Relaxed structures from a DFT study of an adlayer of NH2 on Al-terminated Al3Ti(110)

They can include metastable forms and reference structures, such as a clean host or a free molecule. Learned potentials proposed many of the starting structures, and made any amorphous part.

A slab (Al66H2NTi18), relaxed in rev-vdW-DF2 with the first 48 atoms held:
87
Lattice="10.842 0 0 -2.7105 12.9145 0 0 0 25" pbc="T T F"
Al 1.355 2.152 6
Al 4.066 2.152 6
Al 6.776 2.152 6
Al 9.487 2.152 6
Al -1.355 6.457 6
Al 1.355 6.457 6
Al 4.066 6.457 6
Al 6.776 6.457 6
Al -1.355 10.762 6
Al 1.355 10.762 6
Al 4.066 10.762 6
Al 6.776 10.762 6
Al 0 0 7.355
Ti 2.711 0 7.355
Al 5.421 0 7.355
Ti 8.132 0 7.355
Ti 0 4.305 7.355
Al 2.71 4.305 7.355
Ti 5.421 4.305 7.355
Al 8.132 4.305 7.355
Al 0 8.61 7.355
Ti 2.711 8.61 7.355
Al 5.421 8.61 7.355
Ti 8.131 8.61 7.355
Al 1.355 2.152 8.71
Al 4.066 2.152 8.71
Al 6.776 2.152 8.71
Al 9.487 2.152 8.71
Al -1.355 6.457 8.71
Al 1.355 6.457 8.71
Al 4.066 6.457 8.71
Al 6.776 6.457 8.71
Al -1.355 10.762 8.71
Al 1.355 10.762 8.71
Al 4.066 10.762 8.71
Al 6.776 10.762 8.71
Ti 0 0 10.066
Al 2.711 0 10.066
Ti 5.421 0 10.066
Al 8.132 0 10.066
Al 0 4.305 10.066
Ti 2.71 4.305 10.066
Al 5.421 4.305 10.066
Ti 8.132 4.305 10.066
Ti 0 8.61 10.066
Al 2.711 8.61 10.066
Ti 5.421 8.61 10.066
Al 8.131 8.61 10.066
Al 1.35 2.154 11.413
Al 4.072 2.155 11.413
Al 6.792 2.157 11.431
Al 9.472 2.157 11.431
Al -1.353 6.46 11.405
Al 1.355 6.459 11.406
Al 4.067 6.459 11.405
Al 6.775 6.46 11.406
Al -1.353 10.76 11.41
Al 1.352 10.76 11.41
Al 4.065 10.76 11.404
Al 6.777 10.759 11.403
Ti 5.421 12.869 12.718
Ti 2.711 0.001 12.783
Ti 0.007 4.316 12.771
Ti 5.415 4.316 12.77
Ti 2.71 8.611 12.784
Ti 8.133 8.599 12.789
Al 8.132 4.319 12.867
Al 5.433 0.008 12.992
Al 10.83 0.009 12.995
Al 2.711 4.319 12.952
Al 0 8.614 12.963
Al 5.421 8.61 12.963
Al 1.375 2.169 14.065
Al 4.049 2.17 14.065
Al 6.716 2.21 14.113
Al 9.549 2.21 14.114
Al 6.775 6.449 14.062
Al -1.351 6.45 14.061
Al 1.354 6.459 14.058
Al 4.066 6.458 14.057
Al -1.353 10.764 14.064
Al 1.352 10.765 14.063
Al 4.067 10.763 14.057
Al 6.777 10.762 14.057
N 8.132 2.158 15.499
H 8.131 1.289 16.046
H 8.131 2.946 16.16

A slab (Al66H2NTi18), relaxed in rev-vdW-DF2 with the first 48 atoms held:
87
Lattice="10.842 0 0 -2.7105 12.9145 0 0 0 25" pbc="T T F"
Al 1.355 2.152 6
Al 4.066 2.152 6
Al 6.776 2.152 6
Al 9.487 2.152 6
Al -1.355 6.457 6
Al 1.355 6.457 6
Al 4.066 6.457 6
Al 6.776 6.457 6
Al -1.355 10.762 6
Al 1.355 10.762 6
Al 4.066 10.762 6
Al 6.776 10.762 6
Al 0 0 7.355
Ti 2.711 0 7.355
Al 5.421 0 7.355
Ti 8.132 0 7.355
Ti 0 4.305 7.355
Al 2.71 4.305 7.355
Ti 5.421 4.305 7.355
Al 8.132 4.305 7.355
Al 0 8.61 7.355
Ti 2.711 8.61 7.355
Al 5.421 8.61 7.355
Ti 8.131 8.61 7.355
Al 1.355 2.152 8.71
Al 4.066 2.152 8.71
Al 6.776 2.152 8.71
Al 9.487 2.152 8.71
Al -1.355 6.457 8.71
Al 1.355 6.457 8.71
Al 4.066 6.457 8.71
Al 6.776 6.457 8.71
Al -1.355 10.762 8.71
Al 1.355 10.762 8.71
Al 4.066 10.762 8.71
Al 6.776 10.762 8.71
Ti 0 0 10.066
Al 2.711 0 10.066
Ti 5.421 0 10.066
Al 8.132 0 10.066
Al 0 4.305 10.066
Ti 2.71 4.305 10.066
Al 5.421 4.305 10.066
Ti 8.132 4.305 10.066
Ti 0 8.61 10.066
Al 2.711 8.61 10.066
Ti 5.421 8.61 10.066
Al 8.131 8.61 10.066
Al 1.357 2.151 11.378
Al 4.066 2.152 11.407
Al 6.775 2.154 11.377
Al -1.35 6.455 11.41
Al 1.358 6.456 11.41
Al 4.073 6.46 11.409
Al 6.78 6.454 11.407
Al -1.359 10.765 11.407
Al 1.348 10.759 11.409
Al 4.063 10.763 11.41
Al 6.771 10.764 11.41
Al 9.487 2.152 11.459
Ti 2.706 0.001 12.772
Ti 8.113 0.009 12.768
Ti 0.018 4.296 12.768
Ti 5.425 4.304 12.772
Ti 2.71 8.61 12.787
Ti 8.131 8.61 12.793
Al 10.828 0.031 12.96
Al 2.724 4.322 12.955
Al 8.144 4.273 12.96
Al 0 8.604 12.971
Al 5.42 8.615 12.971
Al 2.697 12.898 12.956
Al 6.748 2.129 14.017
Al 1.383 2.176 14.017
Al 4.066 2.153 14.056
Al -1.346 6.43 14.065
Al 1.355 6.449 14.064
Al 4.07 6.456 14.065
Al 6.777 6.455 14.06
Al -1.357 10.764 14.06
Al 1.35 10.763 14.065
Al 4.066 10.77 14.064
Al 6.767 10.789 14.065
Al 9.487 2.153 14.326
N 9.48 2.152 16.145
H 8.963 1.495 16.726
H 9.999 2.805 16.73

A slab (Al66H8N4Ti18), relaxed in rev-vdW-DF2 with the first 48 atoms held:
96
Lattice="10.842 0 0 -2.7105 12.9145 0 0 0 25" pbc="T T F"
Al 1.355 2.152 6
Al 4.066 2.152 6
Al 6.776 2.152 6
Al 9.487 2.152 6
Al -1.355 6.457 6
Al 1.355 6.457 6
Al 4.066 6.457 6
Al 6.776 6.457 6
Al -1.355 10.762 6
Al 1.355 10.762 6
Al 4.066 10.762 6
Al 6.776 10.762 6
Al 0 0 7.355
Ti 2.711 0 7.355
Al 5.421 0 7.355
Ti 8.132 0 7.355
Ti 0 4.305 7.355
Al 2.71 4.305 7.355
Ti 5.421 4.305 7.355
Al 8.132 4.305 7.355
Al 0 8.61 7.355
Ti 2.711 8.61 7.355
Al 5.421 8.61 7.355
Ti 8.131 8.61 7.355
Al 1.355 2.152 8.71
Al 4.066 2.152 8.71
Al 6.776 2.152 8.71
Al 9.487 2.152 8.71
Al -1.355 6.457 8.71
Al 1.355 6.457 8.71
Al 4.066 6.457 8.71
Al 6.776 6.457 8.71
Al -1.355 10.762 8.71
Al 1.355 10.762 8.71
Al 4.066 10.762 8.71
Al 6.776 10.762 8.71
Ti 0 0 10.066
Al 2.711 0 10.066
Ti 5.421 0 10.066
Al 8.132 0 10.066
Al 0 4.305 10.066
Ti 2.71 4.305 10.066
Al 5.421 4.305 10.066
Ti 8.132 4.305 10.066
Ti 0 8.61 10.066
Al 2.711 8.61 10.066
Ti 5.421 8.61 10.066
Al 8.131 8.61 10.066
Al 1.355 2.152 11.402
Al 4.066 2.153 11.402
Al 6.776 2.152 11.402
Al 9.487 2.152 11.402
Al -1.348 6.46 11.425
Al 1.348 6.46 11.426
Al 4.073 6.46 11.425
Al 6.769 6.46 11.427
Al -1.348 10.759 11.427
Al 1.348 10.759 11.425
Al 4.073 10.759 11.426
Al 6.769 10.759 11.425
Ti 2.71 0.039 12.719
Ti 8.131 0.039 12.719
Ti 0 4.266 12.719
Ti 5.421 4.266 12.719
Al 0 8.61 12.819
Ti 2.71 8.61 12.751
Al 5.421 8.61 12.819
Ti 8.131 8.61 12.751
Al 2.71 4.312 13.013
Al 8.131 4.312 13.013
Al 2.711 12.908 13.013
Al 8.131 12.908 13.013
Al 1.355 2.152 14.061
Al 4.066 2.153 14.061
Al 6.776 2.153 14.061
Al 9.487 2.153 14.061
Al 1.396 6.523 14.105
Al 4.024 6.523 14.103
Al 6.817 6.523 14.105
Al 9.445 6.522 14.104
Al -1.398 10.697 14.104
Al 1.396 10.697 14.104
Al 4.024 10.698 14.105
Al 6.816 10.698 14.104
N -0.001 6.434 15.516
N 5.42 6.433 15.516
N -0.001 10.785 15.516
N 5.421 10.784 15.517
H -0.001 5.534 16.011
H 5.42 5.531 16.008
H 0 11.685 16.011
H 5.421 11.683 16.014
H -0.002 7.182 16.221
H 5.419 7.179 16.223
H -0.001 10.037 16.221
H 5.42 10.034 16.22

A slab (Al66H8N4Ti18), relaxed in rev-vdW-DF2 with the first 48 atoms held:
96
Lattice="10.842 0 0 -2.7105 12.9145 0 0 0 25" pbc="T T F"
Al 1.355 2.152 6
Al 4.066 2.152 6
Al 6.776 2.152 6
Al 9.487 2.152 6
Al -1.355 6.457 6
Al 1.355 6.457 6
Al 4.066 6.457 6
Al 6.776 6.457 6
Al -1.355 10.762 6
Al 1.355 10.762 6
Al 4.066 10.762 6
Al 6.776 10.762 6
Al 0 0 7.355
Ti 2.711 0 7.355
Al 5.421 0 7.355
Ti 8.132 0 7.355
Ti 0 4.305 7.355
Al 2.71 4.305 7.355
Ti 5.421 4.305 7.355
Al 8.132 4.305 7.355
Al 0 8.61 7.355
Ti 2.711 8.61 7.355
Al 5.421 8.61 7.355
Ti 8.131 8.61 7.355
Al 1.355 2.152 8.71
Al 4.066 2.152 8.71
Al 6.776 2.152 8.71
Al 9.487 2.152 8.71
Al -1.355 6.457 8.71
Al 1.355 6.457 8.71
Al 4.066 6.457 8.71
Al 6.776 6.457 8.71
Al -1.355 10.762 8.71
Al 1.355 10.762 8.71
Al 4.066 10.762 8.71
Al 6.776 10.762 8.71
Ti 0 0 10.066
Al 2.711 0 10.066
Ti 5.421 0 10.066
Al 8.132 0 10.066
Al 0 4.305 10.066
Ti 2.71 4.305 10.066
Al 5.421 4.305 10.066
Ti 8.132 4.305 10.066
Ti 0 8.61 10.066
Al 2.711 8.61 10.066
Ti 5.421 8.61 10.066
Al 8.131 8.61 10.066
Al 1.359 2.147 11.409
Al 4.083 2.145 11.419
Al 6.759 2.144 11.421
Al 9.48 2.147 11.409
Al -1.329 6.457 11.414
Al 4.039 6.457 11.414
Al 6.776 6.457 11.409
Al -1.372 10.77 11.419
Al 1.351 10.768 11.409
Al 4.073 10.768 11.409
Al 6.794 10.77 11.421
Al 1.355 6.457 11.48
Ti 0.001 4.246 12.733
Ti 5.429 4.335 12.708
Ti 8.124 8.579 12.708
Ti 2.71 8.668 12.733
Ti 2.711 0 12.774
Ti 8.132 0 12.757
Al -0.001 0.001 12.858
Al 5.422 -0.001 12.858
Al 2.718 4.285 12.919
Al -0.007 8.629 12.919
Al 8.134 4.287 13.009
Al 5.418 8.628 13.009
Al 1.34 2.131 14.079
Al 4.015 2.107 14.102
Al 6.841 2.091 14.097
Al 9.505 2.127 14.071
Al 4.177 6.419 14.076
Al 6.776 6.457 14.061
Al 9.376 6.495 14.076
Al -1.304 10.808 14.102
Al 1.37 10.784 14.079
Al 4.047 10.788 14.071
Al 6.711 10.824 14.097
Al 1.355 6.457 14.24
N 5.431 2.132 15.497
N 2.876 6.445 15.532
N -0.166 6.47 15.532
N 8.121 10.783 15.497
H 5.428 1.331 16.142
H 5.449 2.993 16.057
H -0.201 5.609 16.093
H 2.912 7.305 16.093
H 8.104 9.923 16.057
H 8.124 11.584 16.141
H 2.896 5.643 16.177
H -0.184 7.271 16.177

A slab (Al66H8N4Ti18), relaxed in rev-vdW-DF2 with the first 48 atoms held:
96
Lattice="10.842 0 0 -2.7105 12.9145 0 0 0 25" pbc="T T F"
Al 1.355 2.152 6
Al 4.066 2.152 6
Al 6.776 2.152 6
Al 9.487 2.152 6
Al -1.355 6.457 6
Al 1.355 6.457 6
Al 4.066 6.457 6
Al 6.776 6.457 6
Al -1.355 10.762 6
Al 1.355 10.762 6
Al 4.066 10.762 6
Al 6.776 10.762 6
Al 0 0 7.355
Ti 2.711 0 7.355
Al 5.421 0 7.355
Ti 8.132 0 7.355
Ti 0 4.305 7.355
Al 2.71 4.305 7.355
Ti 5.421 4.305 7.355
Al 8.132 4.305 7.355
Al 0 8.61 7.355
Ti 2.711 8.61 7.355
Al 5.421 8.61 7.355
Ti 8.131 8.61 7.355
Al 1.355 2.152 8.71
Al 4.066 2.152 8.71
Al 6.776 2.152 8.71
Al 9.487 2.152 8.71
Al -1.355 6.457 8.71
Al 1.355 6.457 8.71
Al 4.066 6.457 8.71
Al 6.776 6.457 8.71
Al -1.355 10.762 8.71
Al 1.355 10.762 8.71
Al 4.066 10.762 8.71
Al 6.776 10.762 8.71
Ti 0 0 10.066
Al 2.711 0 10.066
Ti 5.421 0 10.066
Al 8.132 0 10.066
Al 0 4.305 10.066
Ti 2.71 4.305 10.066
Al 5.421 4.305 10.066
Ti 8.132 4.305 10.066
Ti 0 8.61 10.066
Al 2.711 8.61 10.066
Ti 5.421 8.61 10.066
Al 8.131 8.61 10.066
Al 1.348 2.147 11.421
Al 4.077 2.146 11.423
Al 6.769 2.142 11.424
Al 9.498 2.145 11.424
Al -1.344 6.453 11.41
Al 1.375 6.458 11.423
Al 4.05 6.456 11.423
Al 6.77 6.454 11.411
Al -1.37 10.762 11.424
Al 1.348 10.765 11.409
Al 4.077 10.765 11.409
Al 6.796 10.76 11.424
Ti -0.001 4.33 12.715
Ti 5.432 4.334 12.717
Ti 8.137 8.565 12.723
Ti 2.716 8.665 12.726
Ti 2.717 0.004 12.765
Al -2.706 12.905 12.818
Ti 5.425 12.904 12.757
Al 2.716 4.293 12.917
Al 2.716 12.901 12.855
Al 8.137 4.286 13.008
Al 0.005 8.608 13.015
Al 5.427 8.609 13.01
Al 1.398 2.092 14.108
Al 4.041 2.099 14.109
Al 6.819 2.089 14.106
Al 9.453 2.082 14.105
Al 1.299 6.411 14.104
Al 4.136 6.412 14.103
Al 6.798 6.438 14.072
Al 9.48 6.436 14.073
Al -1.278 10.824 14.096
Al 1.378 10.785 14.071
Al 4.056 10.785 14.072
Al 6.716 10.82 14.097
N 5.433 2.091 15.525
N 0.004 2.164 15.523
N 2.718 6.491 15.496
N 8.141 10.698 15.48
H -0.018 3.062 16.02
H 2.717 7.377 16.016
H 8.142 9.788 15.959
H 5.449 2.944 16.096
H 5.431 1.277 16.154
H 0.006 1.414 16.226
H 2.72 5.722 16.179
H 8.14 11.429 16.203

A slab (Al66H8N4Ti18), relaxed in rev-vdW-DF2 with the first 48 atoms held:
96
Lattice="10.842 0 0 -2.7105 12.9145 0 0 0 25" pbc="T T F"
Al 1.355 2.152 6
Al 4.066 2.152 6
Al 6.776 2.152 6
Al 9.487 2.152 6
Al -1.355 6.457 6
Al 1.355 6.457 6
Al 4.066 6.457 6
Al 6.776 6.457 6
Al -1.355 10.762 6
Al 1.355 10.762 6
Al 4.066 10.762 6
Al 6.776 10.762 6
Al 0 0 7.355
Ti 2.711 0 7.355
Al 5.421 0 7.355
Ti 8.132 0 7.355
Ti 0 4.305 7.355
Al 2.71 4.305 7.355
Ti 5.421 4.305 7.355
Al 8.132 4.305 7.355
Al 0 8.61 7.355
Ti 2.711 8.61 7.355
Al 5.421 8.61 7.355
Ti 8.131 8.61 7.355
Al 1.355 2.152 8.71
Al 4.066 2.152 8.71
Al 6.776 2.152 8.71
Al 9.487 2.152 8.71
Al -1.355 6.457 8.71
Al 1.355 6.457 8.71
Al 4.066 6.457 8.71
Al 6.776 6.457 8.71
Al -1.355 10.762 8.71
Al 1.355 10.762 8.71
Al 4.066 10.762 8.71
Al 6.776 10.762 8.71
Ti 0 0 10.066
Al 2.711 0 10.066
Ti 5.421 0 10.066
Al 8.132 0 10.066
Al 0 4.305 10.066
Ti 2.71 4.305 10.066
Al 5.421 4.305 10.066
Ti 8.132 4.305 10.066
Ti 0 8.61 10.066
Al 2.711 8.61 10.066
Ti 5.421 8.61 10.066
Al 8.131 8.61 10.066
Al 1.356 2.153 11.403
Al 4.067 2.154 11.403
Al 6.777 2.153 11.403
Al 9.488 2.154 11.403
Al 1.366 6.444 11.421
Al 4.055 6.444 11.421
Al 6.787 6.444 11.421
Al 9.476 6.444 11.421
Al -1.345 10.757 11.43
Al 1.348 10.757 11.43
Al 4.076 10.757 11.43
Al 6.769 10.757 11.43
Ti 2.713 0.051 12.729
Ti 8.134 0.051 12.729
Ti 2.712 8.625 12.711
Ti 8.134 8.625 12.711
Ti 0.002 4.298 12.768
Ti 5.423 4.298 12.768
Al 2.713 4.275 12.857
Al 8.134 4.275 12.858
Al 0.002 8.591 12.916
Al 5.423 8.591 12.917
Al -2.708 12.904 13.02
Al 2.713 12.904 13.02
Al 1.357 2.158 14.063
Al 4.07 2.159 14.064
Al 6.777 2.158 14.063
Al 9.491 2.159 14.064
Al -1.32 6.397 14.108
Al 1.327 6.397 14.108
Al 4.1 6.397 14.108
Al 6.748 6.397 14.108
Al -1.393 10.707 14.116
Al 1.398 10.706 14.117
Al 4.028 10.707 14.117
Al 6.819 10.707 14.117
N 2.714 6.377 15.53
N 8.135 6.377 15.53
N 0.002 10.76 15.53
N 5.423 10.761 15.53
H 2.714 7.225 16.107
H 8.135 7.225 16.107
H 0.004 11.639 16.062
H 5.425 11.639 16.062
H 2.715 5.558 16.152
H 8.136 5.558 16.152
H 0.002 9.978 16.199
H 5.423 9.979 16.198

A slab (Al66H12N6Ti18), relaxed in rev-vdW-DF2 with the first 48 atoms held:
102
Lattice="10.842 0 0 -2.7105 12.9145 0 0 0 25" pbc="T T F"
Al 1.355 2.152 6
Al 4.066 2.152 6
Al 6.776 2.152 6
Al 9.487 2.152 6
Al -1.355 6.457 6
Al 1.355 6.457 6
Al 4.066 6.457 6
Al 6.776 6.457 6
Al -1.355 10.762 6
Al 1.355 10.762 6
Al 4.066 10.762 6
Al 6.776 10.762 6
Al 0 0 7.355
Ti 2.711 0 7.355
Al 5.421 0 7.355
Ti 8.132 0 7.355
Ti 0 4.305 7.355
Al 2.71 4.305 7.355
Ti 5.421 4.305 7.355
Al 8.132 4.305 7.355
Al 0 8.61 7.355
Ti 2.711 8.61 7.355
Al 5.421 8.61 7.355
Ti 8.131 8.61 7.355
Al 1.355 2.152 8.71
Al 4.066 2.152 8.71
Al 6.776 2.152 8.71
Al 9.487 2.152 8.71
Al -1.355 6.457 8.71
Al 1.355 6.457 8.71
Al 4.066 6.457 8.71
Al 6.776 6.457 8.71
Al -1.355 10.762 8.71
Al 1.355 10.762 8.71
Al 4.066 10.762 8.71
Al 6.776 10.762 8.71
Ti 0 0 10.066
Al 2.711 0 10.066
Ti 5.421 0 10.066
Al 8.132 0 10.066
Al 0 4.305 10.066
Ti 2.71 4.305 10.066
Al 5.421 4.305 10.066
Ti 8.132 4.305 10.066
Ti 0 8.61 10.066
Al 2.711 8.61 10.066
Ti 5.421 8.61 10.066
Al 8.131 8.61 10.066
Al 1.346 2.144 11.42
Al 4.075 2.144 11.42
Al 6.767 2.144 11.419
Al 9.496 2.144 11.42
Al 1.365 6.449 11.42
Al 4.056 6.449 11.419
Al 6.786 6.449 11.42
Al 9.477 6.449 11.419
Al -1.346 10.754 11.42
Al 1.346 10.754 11.419
Al 4.075 10.754 11.42
Al 6.767 10.754 11.42
Ti 2.71 0.029 12.715
Ti 8.131 0.029 12.716
Ti -0.001 4.334 12.716
Ti 5.42 4.334 12.716
Ti 2.71 8.638 12.716
Ti 8.131 8.638 12.715
Al 2.71 4.288 12.917
Al 8.131 4.288 12.917
Al -0.001 8.593 12.916
Al 5.42 8.593 12.917
Al 2.71 12.898 12.917
Al 8.131 12.897 12.917
Al 1.388 2.103 14.113
Al 4.032 2.104 14.114
Al 6.809 2.103 14.113
Al 9.453 2.104 14.114
Al -1.323 6.408 14.113
Al 1.322 6.409 14.114
Al 4.098 6.408 14.113
Al 6.743 6.409 14.114
Al -1.388 10.713 14.114
Al 1.387 10.713 14.113
Al 4.032 10.713 14.114
Al 6.809 10.713 14.113
N 0 2.115 15.544
N 5.421 2.113 15.544
N 2.71 6.419 15.544
N 8.131 6.418 15.544
N 0 10.726 15.543
N 5.421 10.723 15.544
H 0 2.977 16.101
H 5.422 2.975 16.101
H 2.711 7.281 16.101
H 8.132 7.28 16.101
H 0 11.588 16.1
H 5.422 11.585 16.102
H 0 1.311 16.187
H 5.421 1.31 16.187
H 2.71 5.615 16.187
H 8.132 5.615 16.186
H 0 9.923 16.186
H 5.421 9.92 16.188

A slab (Al66H12N6Ti18), relaxed in rev-vdW-DF2 with the first 48 atoms held:
102
Lattice="10.842 0 0 -2.7105 12.9145 0 0 0 25" pbc="T T F"
Al 1.355 2.152 6
Al 4.066 2.152 6
Al 6.776 2.152 6
Al 9.487 2.152 6
Al -1.355 6.457 6
Al 1.355 6.457 6
Al 4.066 6.457 6
Al 6.776 6.457 6
Al -1.355 10.762 6
Al 1.355 10.762 6
Al 4.066 10.762 6
Al 6.776 10.762 6
Al 0 0 7.355
Ti 2.711 0 7.355
Al 5.421 0 7.355
Ti 8.132 0 7.355
Ti 0 4.305 7.355
Al 2.71 4.305 7.355
Ti 5.421 4.305 7.355
Al 8.132 4.305 7.355
Al 0 8.61 7.355
Ti 2.711 8.61 7.355
Al 5.421 8.61 7.355
Ti 8.131 8.61 7.355
Al 1.355 2.152 8.71
Al 4.066 2.152 8.71
Al 6.776 2.152 8.71
Al 9.487 2.152 8.71
Al -1.355 6.457 8.71
Al 1.355 6.457 8.71
Al 4.066 6.457 8.71
Al 6.776 6.457 8.71
Al -1.355 10.762 8.71
Al 1.355 10.762 8.71
Al 4.066 10.762 8.71
Al 6.776 10.762 8.71
Ti 0 0 10.066
Al 2.711 0 10.066
Ti 5.421 0 10.066
Al 8.132 0 10.066
Al 0 4.305 10.066
Ti 2.71 4.305 10.066
Al 5.421 4.305 10.066
Ti 8.132 4.305 10.066
Ti 0 8.61 10.066
Al 2.711 8.61 10.066
Ti 5.421 8.61 10.066
Al 8.131 8.61 10.066
Al 1.355 2.152 11.409
Al 4.089 2.15 11.411
Al 9.463 2.154 11.41
Al 1.332 6.459 11.41
Al 4.066 6.457 11.409
Al 6.8 6.455 11.41
Al -1.332 10.76 11.411
Al 4.042 10.764 11.41
Al 6.776 10.762 11.409
Al 6.777 2.152 11.463
Al -1.355 6.457 11.464
Al 1.355 10.762 11.463
Ti 2.706 0.024 12.71
Ti 0.004 4.281 12.71
Ti 5.416 4.329 12.71
Ti 2.715 8.586 12.71
Ti 8.127 8.634 12.71
Ti 5.426 12.891 12.71
Al 5.421 0 12.87
Al 8.131 4.305 12.87
Al 0 8.61 12.87
Al 0 0 12.999
Al 2.711 4.304 12.999
Al 5.421 8.61 12.999
Al 3.951 2.108 14.065
Al 1.355 2.152 14.066
Al 9.602 2.197 14.064
Al 6.661 6.413 14.065
Al 1.471 6.501 14.064
Al 4.066 6.457 14.066
Al -1.47 10.718 14.065
Al 4.182 10.807 14.064
Al 6.777 10.762 14.066
Al 6.776 2.153 14.226
Al -1.355 6.457 14.226
Al 1.356 10.761 14.226
N 8.3 2.115 15.522
N 5.253 2.191 15.523
N 0.169 6.42 15.522
N 7.963 6.495 15.522
N 2.88 10.723 15.522
N -0.168 10.798 15.523
H 8.349 1.224 16.031
H 5.203 3.084 16.03
H 0.218 5.529 16.031
H 7.914 7.388 16.03
H 2.93 9.83 16.029
H -0.217 11.69 16.032
H 5.22 1.433 16.218
H 8.333 2.875 16.215
H 7.93 5.737 16.216
H 0.203 7.181 16.215
H -0.202 10.039 16.215
H 2.912 11.481 16.217

A slab (Al66H12N6Ti18), relaxed in rev-vdW-DF2 with the first 48 atoms held:
102
Lattice="10.842 0 0 -2.7105 12.9145 0 0 0 25" pbc="T T F"
Al 1.355 2.152 6
Al 4.066 2.152 6
Al 6.776 2.152 6
Al 9.487 2.152 6
Al -1.355 6.457 6
Al 1.355 6.457 6
Al 4.066 6.457 6
Al 6.776 6.457 6
Al -1.355 10.762 6
Al 1.355 10.762 6
Al 4.066 10.762 6
Al 6.776 10.762 6
Al 0 0 7.355
Ti 2.711 0 7.355
Al 5.421 0 7.355
Ti 8.132 0 7.355
Ti 0 4.305 7.355
Al 2.71 4.305 7.355
Ti 5.421 4.305 7.355
Al 8.132 4.305 7.355
Al 0 8.61 7.355
Ti 2.711 8.61 7.355
Al 5.421 8.61 7.355
Ti 8.131 8.61 7.355
Al 1.355 2.152 8.71
Al 4.066 2.152 8.71
Al 6.776 2.152 8.71
Al 9.487 2.152 8.71
Al -1.355 6.457 8.71
Al 1.355 6.457 8.71
Al 4.066 6.457 8.71
Al 6.776 6.457 8.71
Al -1.355 10.762 8.71
Al 1.355 10.762 8.71
Al 4.066 10.762 8.71
Al 6.776 10.762 8.71
Ti 0 0 10.066
Al 2.711 0 10.066
Ti 5.421 0 10.066
Al 8.132 0 10.066
Al 0 4.305 10.066
Ti 2.71 4.305 10.066
Al 5.421 4.305 10.066
Ti 8.132 4.305 10.066
Ti 0 8.61 10.066
Al 2.711 8.61 10.066
Ti 5.421 8.61 10.066
Al 8.131 8.61 10.066
Al 1.345 2.139 11.417
Al 4.076 2.138 11.418
Al 6.766 2.139 11.417
Al 9.496 2.138 11.418
Al -1.347 6.471 11.421
Al 1.345 6.471 11.422
Al 4.074 6.471 11.421
Al 6.766 6.471 11.422
Al -1.348 10.756 11.414
Al 1.346 10.756 11.413
Al 4.073 10.756 11.414
Al 6.767 10.756 11.413
Ti 2.709 0.014 12.7
Ti 8.13 0.014 12.7
Ti -0.002 4.304 12.704
Ti 5.419 4.304 12.704
Al -0.001 8.618 12.809
Ti 2.709 8.628 12.752
Al 5.42 8.618 12.809
Ti 8.13 8.628 12.752
Al 2.709 12.892 12.89
Al 8.13 12.892 12.89
Al 2.709 4.312 13.112
Al 8.13 4.312 13.112
Al 1.388 2.091 14.111
Al 4.029 2.092 14.111
Al 6.809 2.091 14.111
Al 9.45 2.092 14.111
Al 1.393 6.539 14.104
Al 4.024 6.54 14.103
Al 6.814 6.539 14.104
Al 9.445 6.54 14.104
Al -1.39 10.704 14.102
Al 1.387 10.705 14.102
Al 4.031 10.703 14.102
Al 6.808 10.705 14.102
N -0.002 2.004 15.541
N 5.419 2.004 15.541
N -0.003 6.545 15.529
N 5.418 6.545 15.53
N -0.001 10.769 15.533
N 5.42 10.769 15.533
H -0.002 11.666 16.033
H 5.419 11.666 16.033
H -0.002 1.145 16.108
H 5.419 1.144 16.107
H -0.004 5.694 16.102
H 5.417 5.694 16.102
H -0.002 2.806 16.181
H 5.419 2.805 16.182
H -0.003 7.351 16.167
H 5.418 7.351 16.168
H -0.001 10.015 16.232
H 5.42 10.014 16.232
